Relaxed structures from a DFT study of Mn on Ga's site at the intrinsic stacking fault on (111) in GaAs (F-43m)

They can include metastable forms, forms that only their symmetry keeps from distorting, and reference structures, such as a clean host or a free molecule. Many lattices were held, and may come from another functional. Learned potentials proposed many of the starting structures, and made any amorphous part.

A periodic cell with the fault and a point defect at one site (96 As, 95 Ga and 1 Mn atoms, charge -1, net moment 5 μB), relaxed in r2SCAN:
192
Lattice="12.0318 -6.9465 0 0 13.8931 0 0 0 26.2312" pbc="T T T"
As 6.018 -3.472 2.433
As 10.029 -3.474 2.431
As 8.022 -0.001 2.433
As 6.015 3.473 2.431
As 10.026 3.474 2.433
As 0.003 6.948 2.433
As 4.01 6.947 2.433
As 8.022 6.945 2.433
As 2.006 10.422 2.431
As 4.023 -0.006 2.453
As 2.006 3.486 2.453
As 12.022 6.94 2.453
Ga 8.024 -4.631 3.248
Ga 10.029 -1.158 3.248
Ga 8.021 2.315 3.248
Ga 6.016 5.788 3.248
Ga 0.002 9.264 3.248
Ga 4.012 9.264 3.248
Ga 2.007 -1.156 3.254
Ga 6.023 -1.161 3.263
Ga 0.003 2.315 3.254
Ga 4.011 2.315 3.254
Ga 2.007 5.796 3.263
Ga 10.023 5.786 3.263
As 8.023 -4.63 5.709
As 2.006 -1.158 5.714
As 6.022 -1.159 5.721
As 10.028 -1.157 5.709
As 0 2.317 5.714
As 4.013 2.317 5.714
As 8.021 2.316 5.709
As 2.006 5.795 5.721
As 6.016 5.789 5.709
As 10.023 5.787 5.721
As 0.001 9.264 5.709
As 4.011 9.264 5.709
Ga 10.027 -5.788 6.531
Ga 4.012 -2.315 6.531
Ga 8.027 -2.317 6.533
Ga 2.006 1.159 6.53
Ga 6.018 1.159 6.531
Ga 10.028 1.159 6.527
Ga 0.001 4.633 6.531
Ga 4.012 4.633 6.531
Ga 8.018 4.63 6.534
Ga 2.006 8.11 6.533
Ga 6.017 8.106 6.527
Ga 0.001 11.579 6.531
As 10.027 -5.787 8.987
As 4.011 -2.314 8.987
As 8.024 -2.315 8.989
As 2.005 1.159 8.986
As 6.016 1.16 8.987
As 10.027 1.159 8.983
As 0 4.632 8.987
As 4.011 4.632 8.987
As 8.019 4.631 8.989
As 2.006 8.108 8.989
As 6.016 8.106 8.983
As 0.001 11.579 8.987
Ga 6.016 -3.472 9.81
Ga 10.028 -3.472 9.815
Ga 0.001 0.002 9.812
Ga 4.011 0.002 9.812
Ga 8.022 0.002 9.811
Ga 2.006 3.475 9.812
Ga 6.015 3.474 9.816
Ga 10.027 3.474 9.811
Ga 0 6.948 9.81
Ga 4.012 6.948 9.811
Ga 8.021 6.949 9.811
Ga 2.006 10.423 9.815
As 6.014 -3.473 12.276
As 10.026 -3.472 12.28
As 0 0.001 12.278
As 4.009 0.001 12.278
As 8.021 0.003 12.276
As 12.03 0 12.276
As 2.005 3.473 12.278
As 6.015 3.474 12.281
As 10.027 3.473 12.276
As 4.012 6.947 12.276
As 8.021 6.949 12.276
As 2.005 10.42 12.28
Ga 10.026 -5.789 13.109
Ga 4.01 -2.314 13.109
Ga 8.017 -2.313 13.104
Ga 2.004 1.158 13.112
Ga 6.014 1.158 13.109
Ga 10.026 1.158 13.109
Ga 0 4.632 13.109
Ga 4.009 4.632 13.109
Ga 8.023 4.633 13.104
Ga 12.03 4.632 13.109
Ga 2.004 8.101 13.103
Ga 6.015 8.105 13.109
As 10.029 -5.788 15.571
As 4.009 -2.314 15.571
As 8.014 -2.311 15.565
As 2.005 1.158 15.576
As 6.013 1.159 15.572
As 10.026 1.158 15.573
As 0 4.629 15.572
As 4.01 4.629 15.572
As 8.028 4.635 15.566
As 2.005 8.096 15.565
As 6.016 8.105 15.573
As 0.002 11.579 15.571
Ga 6.013 -3.472 16.397
Ga 10.018 -3.468 16.386
Ga 0.001 0.001 16.407
Ga 4.01 0.001 16.408
Ga 8.019 0.003 16.397
Ga 2.005 3.472 16.408
Ga 6.024 3.478 16.387
Ga 10.03 3.475 16.397
Ga -0.001 6.944 16.396
Ga 4.012 6.943 16.397
Ga 8.024 6.949 16.397
Ga 2.005 10.41 16.385
As 6.01 -3.471 18.847
As 10.015 -3.467 18.83
As 8.015 0.003 18.848
As 6.026 3.479 18.83
As 10.032 3.475 18.848
As -0.001 6.94 18.847
As 4.011 6.939 18.848
As 8.026 6.949 18.848
As 2.005 10.405 18.828
As 0.008 0.004 18.855
As 4.001 0.004 18.855
As 2.005 3.462 18.856
Ga 8.018 -4.625 19.665
Ga 12.009 -4.619 19.683
Ga 6.006 -1.153 19.672
Ga 10.02 -1.158 19.665
Ga 4.032 2.327 19.683
Ga 8.024 2.321 19.666
Ga 2.005 5.777 19.672
Ga 6.023 5.788 19.666
Ga 10.036 5.793 19.671
Ga 0.003 9.255 19.665
Ga 4.008 9.255 19.665
Ga 2.005 12.707 19.68
As 12.012 -4.621 22.11
As 6.003 -1.151 22.125
As 10.013 -1.149 22.12
As 4.034 2.328 22.109
As 8.038 2.321 22.12
As 12.03 2.295 22.119
As 2.005 5.771 22.125
As 6.03 5.798 22.12
As 10.04 5.796 22.125
As 4.014 9.242 22.12
As 8.006 9.268 22.12
As 2.005 12.7 22.107
Ga 10.029 -5.763 22.916
Ga 8.008 -2.309 22.929
Ga 12.01 -2.332 22.916
Mn 2.011 1.147 22.937
Ga 6.016 1.184 22.917
Ga 10.027 1.156 22.932
Ga 4.034 4.616 22.917
Ga 8.035 4.637 22.929
Ga 2.006 8.087 22.929
Ga 6.017 8.103 22.932
Ga 0.022 11.562 22.917
Ga 3.989 11.562 22.916
As 10.037 -5.792 25.385
As 4.009 -2.307 25.385
As 8.021 -2.315 25.39
As 2.006 1.157 25.426
As 6.007 1.155 25.385
As 10.027 1.157 25.393
As 0.008 4.623 25.385
As 4.005 4.623 25.385
As 8.023 4.631 25.39
As 2.006 8.102 25.39
As 6.017 8.103 25.393
As 0.003 11.586 25.385
Ga 6.009 -3.468 26.2
Ga 10.032 -3.476 26.198
Ga 0.021 0.011 26.226
Ga 3.991 0.011 26.226
Ga 8.013 0.005 26.201
Ga 2.006 3.449 26.225
Ga 6.013 3.471 26.198
Ga 10.036 3.478 26.201
Ga 0.002 6.936 26.2
Ga 4.012 6.936 26.201
Ga 8.031 6.951 26.201
Ga 2.007 10.424 26.198

A periodic cell with the fault and a point defect at one site (96 As, 95 Ga and 1 Mn atoms, charge -1, net moment 5 μB), relaxed in r2SCAN:
192
Lattice="12.0318 -6.9465 0 0 13.8931 0 0 0 26.2312" pbc="T T T"
As 6.017 -3.473 2.437
As 10.03 -3.475 2.441
As 0.002 0 2.441
As 4.012 0 2.44
As 8.022 0 2.437
As 2.007 3.472 2.44
As 6.016 3.472 2.442
As 10.029 3.473 2.437
As 0.002 6.945 2.437
As 4.012 6.945 2.437
As 8.023 6.947 2.437
As 2.007 10.422 2.441
Ga 8.022 -4.63 3.258
Ga 2.007 -1.156 3.266
Ga 6.018 -1.158 3.261
Ga 10.027 -1.158 3.258
Ga 0.004 2.314 3.266
Ga 4.011 2.314 3.266
Ga 8.024 2.316 3.258
Ga 2.007 5.788 3.261
Ga 6.019 5.789 3.258
Ga 10.028 5.789 3.261
Ga 0.002 9.26 3.258
Ga 4.012 9.261 3.258
As 8.02 -4.629 5.709
As 2.006 -1.153 5.718
As 6.015 -1.157 5.714
As 10.025 -1.157 5.709
As 0.005 2.313 5.718
As 4.008 2.313 5.719
As 8.024 2.317 5.71
As 2.006 5.787 5.714
As 6.019 5.789 5.71
As 10.029 5.79 5.714
As 0.002 9.259 5.709
As 4.011 9.259 5.709
Ga 10.025 -5.785 6.533
Ga 8.021 -2.315 6.536
Ga 12.028 -2.315 6.533
Ga 6.019 1.162 6.534
Ga 10.028 1.158 6.532
Ga 4.016 4.631 6.534
Ga 8.024 4.632 6.536
Ga 2.006 8.103 6.535
Ga 6.017 8.105 6.532
Ga 0.003 11.574 6.533
Ga 4.01 11.574 6.533
Ga 2.006 1.158 6.567
As 10.022 -5.786 8.979
As 8.021 -2.315 8.987
As 12.027 -2.313 8.98
As 2.005 1.159 9.013
As 6.019 1.161 8.98
As 10.026 1.158 8.982
As 4.014 4.634 8.98
As 8.021 4.631 8.987
As 2.005 8.106 8.987
As 6.016 8.105 8.982
As 0 11.573 8.978
As 4.01 11.574 8.979
Ga 10.027 -3.473 9.818
Ga 4.029 -0.01 9.827
Ga 8.022 0.002 9.811
Ga 12.03 0.001 9.811
Ga 2.005 3.496 9.829
Ga 6.015 3.473 9.818
Ga 10.027 3.472 9.811
Ga 4.012 6.947 9.811
Ga 8.02 6.948 9.811
Ga 12.012 6.936 9.826
Ga 2.005 10.422 9.818
Ga 6.015 10.419 9.811
As 10.04 -3.482 12.282
As 4.036 -0.015 12.264
As 8.038 -0.006 12.276
As 12.026 0.019 12.275
As 2.003 3.501 12.265
As 5.999 3.465 12.283
As 10.009 3.459 12.276
As 8 6.94 12.276
As 11.998 6.928 12.261
As 4.012 6.966 12.275
As 2.003 10.438 12.282
As 6.028 10.406 12.276
Ga 4.035 -2.3 13.081
Ga 8.031 -2.324 13.09
Ga 6.014 1.128 13.081
Mn 1.998 1.15 13.113
Ga 10.025 1.157 13.099
Ga 0.024 4.646 13.081
Ga 3.982 4.646 13.081
Ga 8.006 4.623 13.09
Ga 12.002 4.645 13.081
Ga 2.003 8.12 13.09
Ga 6.013 8.104 13.099
Ga 10.022 8.075 13.081
As 4.011 -2.303 15.561
As 8.021 -2.316 15.563
As 2.005 1.159 15.607
As 6.006 1.152 15.561
As 10.026 1.158 15.57
As 0.009 4.628 15.561
As 3.999 4.627 15.561
As 8.019 4.631 15.563
As 12.029 4.643 15.56
As 2.004 8.107 15.563
As 6.015 8.105 15.57
As 10.034 8.098 15.561
Ga 6.009 -3.467 16.38
Ga 10.032 -3.476 16.371
Ga 0.019 0.012 16.407
Ga 3.99 0.013 16.408
Ga 8.013 0.003 16.379
Ga 2.004 3.452 16.407
Ga 6.009 3.471 16.37
Ga 10.032 3.479 16.38
Ga 0.001 6.94 16.38
Ga 4.008 6.94 16.379
Ga 8.028 6.95 16.38
Ga 2.005 10.428 16.371
As 6.018 -3.472 18.842
As 10.029 -3.475 18.835
As 8.021 -0.003 18.841
As 6.012 3.471 18.835
As 10.023 3.474 18.842
As 0.001 6.948 18.842
As 4.008 6.948 18.841
As 8.02 6.944 18.842
As 2.004 10.423 18.835
As 4.021 -0.006 18.864
As 2.004 3.486 18.864
As 12.021 6.94 18.864
Ga 8.023 -4.632 19.655
Ga 2.005 -1.156 19.663
Ga 6.022 -1.161 19.672
Ga 10.029 -1.16 19.654
Ga 0.001 2.315 19.663
Ga 4.009 2.315 19.663
Ga 8.018 2.315 19.654
Ga 2.005 5.796 19.672
Ga 6.014 5.787 19.654
Ga 10.021 5.786 19.672
Ga 0 9.265 19.655
Ga 4.01 9.265 19.654
As 8.023 -4.633 22.116
As 6.022 -1.162 22.129
As 10.028 -1.159 22.116
As -0.001 2.316 22.123
As 4.012 2.315 22.123
As 8.02 2.314 22.116
As 2.006 5.794 22.128
As 6.015 5.787 22.116
As 10.021 5.785 22.129
As 0 9.263 22.116
As 4.011 9.263 22.116
As 2.006 12.733 22.123
Ga 10.027 -5.79 22.94
Ga 4.012 -2.316 22.939
Ga 8.026 -2.319 22.941
Ga 2.006 1.157 22.938
Ga 6.017 1.157 22.939
Ga 10.027 1.157 22.934
Ga 0.001 4.632 22.939
Ga 4.012 4.631 22.939
Ga 8.017 4.628 22.941
Ga 2.006 8.109 22.941
Ga 6.017 8.104 22.934
Ga 0 11.577 22.94
As 10.028 -5.79 25.396
As 4.012 -2.316 25.396
As 8.025 -2.318 25.398
As 2.007 1.157 25.396
As 6.018 1.157 25.396
As 10.028 1.157 25.392
As 0.001 4.631 25.396
As 4.012 4.631 25.396
As 8.02 4.629 25.398
As 2.007 8.107 25.397
As 6.017 8.104 25.392
As 0.001 11.577 25.397
Ga 6.018 -3.474 26.214
Ga 10.03 -3.475 26.218
Ga 0.002 0 26.217
Ga 4.012 0 26.216
Ga 8.023 -0.001 26.214
Ga 2.007 3.473 26.216
Ga 6.016 3.472 26.219
Ga 10.028 3.472 26.214
Ga 0.002 6.947 26.214
Ga 4.012 6.947 26.214
Ga 8.022 6.946 26.214
Ga 2.007 10.422 26.218

A periodic cell with the fault and a point defect at one site (96 As, 95 Ga and 1 Mn atoms, charge -1, net moment 5 μB), relaxed in r2SCAN:
192
Lattice="12.0318 -6.9465 0 0 13.8931 0 0 0 26.2312" pbc="T T T"
As 6.008 -3.47 2.433
As 10.027 -3.476 2.439
As 4.007 0 2.439
As 8.021 -0.001 2.442
As 2.004 3.47 2.439
As 6.023 3.476 2.434
As 10.028 3.475 2.439
As 0 6.938 2.434
As 4.01 6.946 2.442
As 8.023 6.947 2.439
As 12.031 6.946 2.444
As 2.003 10.421 2.439
Ga 8.013 -4.626 3.251
Ga 2.003 -1.157 3.274
Ga 6.012 -1.156 3.263
Ga 10.026 -1.162 3.263
Ga 0 2.314 3.274
Ga 4.018 2.32 3.251
Ga 8.025 2.316 3.263
Ga 2.006 5.784 3.263
Ga 6.019 5.79 3.263
Ga 10.027 5.789 3.274
Ga 0 9.252 3.252
Ga 4.007 9.263 3.263
As 8.009 -4.625 5.695
As 1.997 -1.153 5.723
As 6.01 -1.155 5.715
As 10.027 -1.165 5.715
As 0 2.306 5.723
As 4.023 2.322 5.696
As 8.028 2.318 5.715
As 2.005 5.781 5.715
As 6.022 5.791 5.715
As 10.034 5.793 5.723
As 0 9.248 5.696
As 4.005 9.265 5.715
Ga 10.004 -5.776 6.546
Ga 4.002 -2.31 6.54
Ga 8.015 -2.316 6.531
Ga 2.028 1.17 6.549
Ga 6.021 1.163 6.531
Ga 10.031 1.151 6.532
Ga 0.001 4.62 6.541
Ga 4.018 4.631 6.531
Ga 8.031 4.636 6.541
Ga 2.003 8.097 6.531
Ga 6.012 8.11 6.531
Ga 0 11.552 6.549
As 10 -5.773 8.971
As 3.997 -2.308 8.993
As 8.007 -2.304 8.984
As 10.025 1.139 8.985
As 2.028 1.17 8.974
As 6.033 1.165 8.984
As 0.001 4.615 8.993
As 4.027 4.641 8.984
As 8.037 4.639 8.993
As 2.008 8.086 8.984
As 5.999 8.111 8.984
As 0.001 11.554 8.974
Mn 12.024 -6.94 9.815
Ga 6.004 -3.467 9.799
Ga 10.002 -3.487 9.788
Ga 4.011 0.029 9.788
Ga 8.022 0 9.801
Ga 2.031 3.458 9.787
Ga 6.031 3.48 9.799
Ga 10.054 3.46 9.787
Ga 0.002 6.932 9.8
Ga 4.011 6.946 9.802
Ga 8.021 6.975 9.788
Ga 1.981 10.407 9.788
As 6.016 -3.473 12.273
As 10.027 -3.485 12.268
As 0.001 0 12.308
As 4.002 0.005 12.268
As 8.022 -0.001 12.273
As 2.007 3.462 12.268
As 6.018 3.473 12.273
As 10.037 3.478 12.268
As 0.001 6.945 12.273
As 4.012 6.946 12.273
As 8.032 6.952 12.268
As 1.996 10.425 12.268
Ga 10.047 -5.801 13.119
Ga 4.005 -2.313 13.085
Ga 8.029 -2.321 13.091
Ga 1.987 1.146 13.119
Ga 6.009 1.153 13.091
Ga 10.027 1.165 13.091
Ga 0.001 4.624 13.085
Ga 4.005 4.626 13.091
Ga 8.028 4.634 13.086
Ga 2.006 8.112 13.091
Ga 6.024 8.1 13.091
Ga 0 11.6 13.119
As 10.019 -5.784 15.588
As 4.009 -2.314 15.563
As 8.022 -2.315 15.565
As 2.015 1.163 15.588
As 6.018 1.158 15.565
As 10.028 1.158 15.566
As 0.001 4.628 15.563
As 4.012 4.631 15.565
As 8.024 4.632 15.564
As 2.007 8.104 15.565
As 6.017 8.105 15.566
As 0.001 11.567 15.588
Ga 6.015 -3.472 16.383
Ga 10.027 -3.47 16.393
Ga 0.001 0 16.384
Ga 4.016 -0.001 16.393
Ga 8.023 0 16.383
Ga 2.008 3.477 16.394
Ga 6.02 3.474 16.383
Ga 10.025 3.471 16.394
Ga 0.002 6.944 16.383
Ga 4.012 6.947 16.383
Ga 8.019 6.946 16.394
Ga 2.009 10.417 16.393
As 6.017 -3.473 18.843
As 10.027 -3.469 18.85
As 0.001 0 18.843
As 8.021 0 18.843
As 6.016 3.473 18.843
As 0.001 6.947 18.843
As 4.011 6.947 18.843
As 2.01 10.418 18.85
As 4.014 -0.002 18.85
As 2.005 3.477 18.85
As 10.023 3.472 18.851
As 8.018 6.944 18.85
Ga 8.022 -4.631 19.663
Ga 2.005 -1.157 19.663
Ga 6.019 -1.159 19.665
Ga 10.027 -1.154 19.665
Ga 0 2.315 19.664
Ga 4.011 2.316 19.663
Ga 8.019 2.314 19.666
Ga 2.006 5.792 19.666
Ga 6.014 5.787 19.666
Ga 10.028 5.79 19.663
Ga 0.001 9.262 19.662
Ga 4.014 9.261 19.666
As 8.021 -4.631 22.121
As 2.005 -1.158 22.12
As 6.017 -1.158 22.122
As 10.026 -1.156 22.122
As 0 2.315 22.12
As 4.01 2.315 22.121
As 8.02 2.315 22.123
As 2.005 5.79 22.123
As 6.014 5.788 22.123
As 10.027 5.789 22.12
As 0 9.262 22.121
As 4.012 9.261 22.123
Ga 10.027 -5.789 22.941
Ga 4.011 -2.315 22.94
Ga 8.022 -2.316 22.943
Ga 2.005 1.157 22.942
Ga 6.015 1.157 22.943
Ga 10.027 1.159 22.943
Ga 0 4.631 22.939
Ga 4.01 4.63 22.943
Ga 8.022 4.631 22.94
Ga 2.006 8.105 22.943
Ga 6.017 8.104 22.943
Ga 0 11.578 22.942
As 10.027 -5.789 25.396
As 4.008 -2.315 25.393
As 8.021 -2.316 25.397
As 2.004 1.157 25.397
As 6.015 1.157 25.398
As 10.026 1.158 25.397
As -0.001 4.629 25.393
As 4.01 4.631 25.398
As 8.023 4.632 25.393
As 2.005 8.104 25.397
As 6.016 8.104 25.397
As 0 11.578 25.396
Ga 6.013 -3.472 26.215
Ga 10.027 -3.474 26.218
Ga 0 0 26.222
Ga 4.01 -0.001 26.219
Ga 8.021 0 26.22
Ga 2.004 3.473 26.218
Ga 6.019 3.475 26.215
Ga 10.027 3.474 26.219
Ga 0 6.943 26.215
Ga 4.011 6.946 26.22
Ga 8.022 6.946 26.219
Ga 2.005 10.421 26.219

A periodic cell with the fault and a point defect at one site (96 As, 95 Ga and 1 Mn atoms, charge -1, net moment 5 μB), relaxed in r2SCAN:
192
Lattice="12.0318 -6.9465 0 0 13.8931 0 0 0 26.2312" pbc="T T T"
As 6.019 -3.475 2.442
As 10.027 -3.474 2.44
As 0 -0.001 2.439
As 4.011 -0.001 2.44
As 8.021 -0.001 2.435
As 2.006 3.472 2.44
As 6.014 3.471 2.442
As 10.027 3.473 2.44
As 0 6.949 2.442
As 4.011 6.946 2.436
As 8.022 6.946 2.44
As 2.005 10.419 2.44
Ga 8.023 -4.632 3.262
Ga 2.005 -1.158 3.26
Ga 6.017 -1.158 3.257
Ga 10.027 -1.158 3.257
Ga 0.001 2.314 3.26
Ga 4.01 2.314 3.262
Ga 8.021 2.314 3.257
Ga 2.006 5.789 3.257
Ga 6.016 5.788 3.257
Ga 10.027 5.789 3.26
Ga 0 9.263 3.262
Ga 4.011 9.261 3.257
As 8.023 -4.633 5.717
As 2.004 -1.158 5.716
As 6.016 -1.158 5.712
As 10.026 -1.159 5.712
As 0 2.314 5.716
As 4.009 2.314 5.717
As 8.022 2.314 5.712
As 2.006 5.788 5.712
As 6.016 5.789 5.712
As 10.027 5.788 5.716
As 0 9.264 5.717
As 4.01 9.261 5.712
Ga 10.028 -5.79 6.543
Ga 4.011 -2.316 6.532
Ga 8.02 -2.316 6.534
Ga 2.004 1.156 6.543
Ga 6.017 1.158 6.534
Ga 10.027 1.156 6.534
Ga 0 4.631 6.532
Ga 4.012 4.631 6.534
Ga 8.021 4.63 6.533
Ga 2.005 8.103 6.534
Ga 6.015 8.105 6.534
Ga 0 11.579 6.543
As 10.029 -5.791 8.993
As 4.012 -2.316 8.982
As 8.019 -2.315 8.984
As 2.002 1.156 8.993
As 6.017 1.159 8.984
As 10.027 1.156 8.985
As 0 4.632 8.982
As 4.012 4.631 8.984
As 8.02 4.63 8.983
As 2.005 8.102 8.984
As 6.015 8.106 8.984
As 0 11.581 8.993
Ga 6.015 -3.473 9.816
Ga 10.026 -3.471 9.812
Ga 0 0 9.846
Ga 4.014 -0.001 9.812
Ga 8.022 0 9.813
Ga 2.006 3.476 9.812
Ga 6.017 3.474 9.816
Ga 10.024 3.471 9.812
Ga 0 6.945 9.816
Ga 4.011 6.947 9.813
Ga 8.019 6.945 9.812
Ga 2.008 10.418 9.812
As 6.016 -3.473 12.279
As 10.026 -3.468 12.27
As 0 0 12.305
As 4.015 -0.003 12.27
As 8.021 0 12.275
As 2.005 3.479 12.27
As 6.015 3.473 12.279
As 10.021 3.47 12.27
As 0 6.947 12.279
As 4.011 6.947 12.275
As 8.016 6.944 12.27
As 2.01 10.417 12.27
Ga 10.006 -5.778 13.12
Ga 4.009 -2.316 13.111
Ga 8.022 -2.315 13.106
Ga 2.024 1.169 13.12
Ga 6.016 1.156 13.107
Ga 10.024 1.158 13.106
Ga -0.001 4.63 13.111
Ga 4.009 4.632 13.107
Ga 8.021 4.631 13.111
Ga 2.006 8.104 13.106
Ga 6.015 8.103 13.107
Ga 0 11.554 13.119
As 9.996 -5.77 15.556
As 3.997 -2.307 15.575
As 8.007 -2.302 15.571
As 10.023 1.139 15.571
As 2.036 1.175 15.556
As 6.035 1.165 15.571
As 0.001 4.615 15.575
As 4.026 4.644 15.571
As 8.036 4.64 15.575
As 2.01 8.085 15.571
As 5.998 8.111 15.571
As 0.001 11.539 15.555
Ga 6.004 -3.465 16.38
Ga 10.003 -3.485 16.37
Ga 4.012 0.029 16.37
Ga 8.022 0.001 16.387
Ga 2.031 3.461 16.37
Ga 6.03 3.482 16.38
Ga 10.05 3.458 16.371
Ga 0.001 6.932 16.38
Ga 4.011 6.947 16.388
Ga 8.021 6.975 16.37
Ga 1.984 10.405 16.371
Mn -0.001 13.889 16.373
As 6.015 -3.472 18.841
As 10.034 -3.48 18.837
As 4.002 -0.002 18.837
As 8.022 0 18.846
As 2 3.467 18.837
As 6.018 3.474 18.841
As 10.03 3.483 18.837
As 0.001 6.945 18.841
As 4.011 6.947 18.846
As 8.031 6.945 18.837
As 2.004 10.43 18.837
As 0.001 0 18.867
Ga 8.026 -4.632 19.649
Ga 4.008 2.314 19.649
Ga 0.001 9.267 19.649
Ga 6.008 -1.153 19.652
Ga 10.028 -1.167 19.652
Ga 1.984 -1.144 19.674
Ga 0.002 2.29 19.674
Ga 8.03 2.321 19.652
Ga 2.006 5.78 19.652
Ga 6.026 5.794 19.652
Ga 10.05 5.802 19.674
Ga 4.004 9.268 19.652
As 8.024 -4.632 22.113
As 2.017 -1.164 22.134
As 6.017 -1.159 22.116
As 10.029 -1.157 22.116
As 0.001 2.327 22.133
As 4.01 2.314 22.114
As 8.021 2.316 22.116
As 2.005 5.789 22.116
As 6.017 5.787 22.116
As 10.017 5.783 22.133
As 0.001 9.264 22.113
As 4.012 9.262 22.116
Ga 10.03 -5.79 22.936
Ga 4.017 -2.319 22.945
Ga 8.023 -2.317 22.931
Ga 2.004 1.156 22.936
Ga 6.015 1.157 22.931
Ga 10.028 1.159 22.931
Ga 0.001 4.637 22.945
Ga 4.011 4.63 22.931
Ga 8.017 4.629 22.945
Ga 2.006 8.106 22.931
Ga 6.019 8.104 22.931
Ga 0.001 11.58 22.936
As 10.026 -5.789 25.396
As 4.016 -2.319 25.402
As 8.022 -2.317 25.392
As 2.007 1.158 25.396
As 6.016 1.157 25.392
As 10.027 1.158 25.392
As 0.001 4.635 25.403
As 4.011 4.63 25.392
As 8.017 4.628 25.402
As 2.006 8.105 25.392
As 6.017 8.103 25.392
As 0 11.576 25.396
Ga 6.02 -3.476 26.216
Ga 10.027 -3.473 26.214
Ga 0.001 0 26.212
Ga 4.012 -0.001 26.214
Ga 8.022 0 26.209
Ga 2.006 3.473 26.214
Ga 6.013 3.471 26.216
Ga 10.027 3.472 26.214
Ga 4.012 6.946 26.209
Ga 8.022 6.946 26.214
Ga 0.001 6.95 26.216
Ga 2.006 10.419 26.214
